Relaxed structures: P63/mmc Cr2AlC(0001) on P63/mmc V2GaC(0001)

1 cell of Cr2AlC(0001) on 1 of V2GaC(0001), with [1-210] along [11-20]; the film is strained by +3.1% and +3.1% in the plane and −2.6% along its normal. The learned potential PET-MAD placed the film on the substrate, for up to three pairs of terminations. DFT then relaxed up to 6 Å on each side of the interface, with the rest of the substrate held and the rest of the film rigid, and the same atoms of each slab alone.

The interface (2 Al, 4 C, 4 Cr, 2 Ga and 4 V atoms), relaxed in r2SCAN+rVV10:
16
Lattice="2.912 0 0 -1.456 2.5219 0 0 0 38.4" pbc="T T F"
Ga 0.001 1.687 7.588
V 1.456 0.843 9.672
C -0.002 0.003 10.774
V -0.001 1.684 11.876
Ga 1.454 0.843 13.968
V -0.005 1.684 16.059
C 2.909 0.001 17.172
V 1.455 0.841 18.294
Cr -0.002 1.677 20.402
C 1.453 2.518 21.442
Cr 1.454 0.835 22.474
Al -0.001 1.674 24.538
Cr 1.451 0.836 26.593
C 1.45 2.516 27.642
Cr -0.006 1.676 28.661
Al 1.446 0.835 30.782

The strained slab of P63/mmc Cr2AlC(0001) alone (2 Al, 2 C and 4 Cr atoms), relaxed in r2SCAN+rVV10:
8
Lattice="2.912 0 0 -1.456 2.5219 0 0 0 24" pbc="T T F"
Cr -0.012 1.673 6.843
C 1.441 2.516 7.804
Cr 1.435 0.838 8.861
Al -0.012 1.673 10.921
Cr 1.443 0.832 12.971
C 1.442 2.513 14.021
Cr -0.013 1.672 15.04
Al 1.439 0.831 17.161

The interface (2 Al, 4 C, 4 Cr, 2 Ga and 4 V atoms), relaxed in r2SCAN+rVV10:
16
Lattice="2.912 0 0 -1.456 2.5219 0 0 0 38.4" pbc="T T F"
Ga 0.001 1.687 7.649
V 1.456 0.843 9.734
C -0.002 0.003 10.835
V -0.001 1.684 11.937
Ga 1.457 0.841 14.027
V -0.003 1.683 16.119
C 2.91 0.002 17.221
V 1.454 0.842 18.323
Al -0.004 1.683 20.486
Cr 1.452 0.841 22.524
C 2.907 0.001 23.561
Cr -0.008 1.684 24.597
Al 1.45 0.841 26.645
Cr -0.005 1.686 28.711
C 2.907 0.003 29.776
Cr 1.452 0.843 30.717

The strained slab of P63/mmc Cr2AlC(0001) alone (2 Al, 2 C and 4 Cr atoms), relaxed in r2SCAN+rVV10:
8
Lattice="2.912 0 0 -1.456 2.5219 0 0 0 24" pbc="T T F"
Al 0.006 1.668 6.938
Cr 1.445 0.837 8.967
C 1.449 2.516 10.005
Cr -0.007 1.676 11.037
Al 1.45 0.833 13.089
Cr -0.004 1.678 15.155
C 1.451 2.516 16.22
Cr 1.452 0.835 17.161

The interface (2 Al, 4 C, 4 Cr, 2 Ga and 4 V atoms), relaxed in r2SCAN+rVV10:
16
Lattice="2.912 0 0 -1.456 2.5219 0 0 0 36" pbc="T T F"
V -0.001 1.68 6.502
C 0.001 0 7.543
V 1.458 0.841 8.645
Ga 0 1.681 10.743
V 1.458 0.836 12.828
C 1.457 2.518 13.925
V 0 1.677 15.025
Ga 1.457 0.833 17.114
Cr 0.003 1.671 19.109
C 1.461 2.51 20.143
Cr 1.463 0.827 21.174
Al 0.009 1.666 23.231
Cr 1.461 0.828 25.281
C 1.459 2.509 26.33
Cr 0.004 1.668 27.35
Al 1.456 0.827 29.471
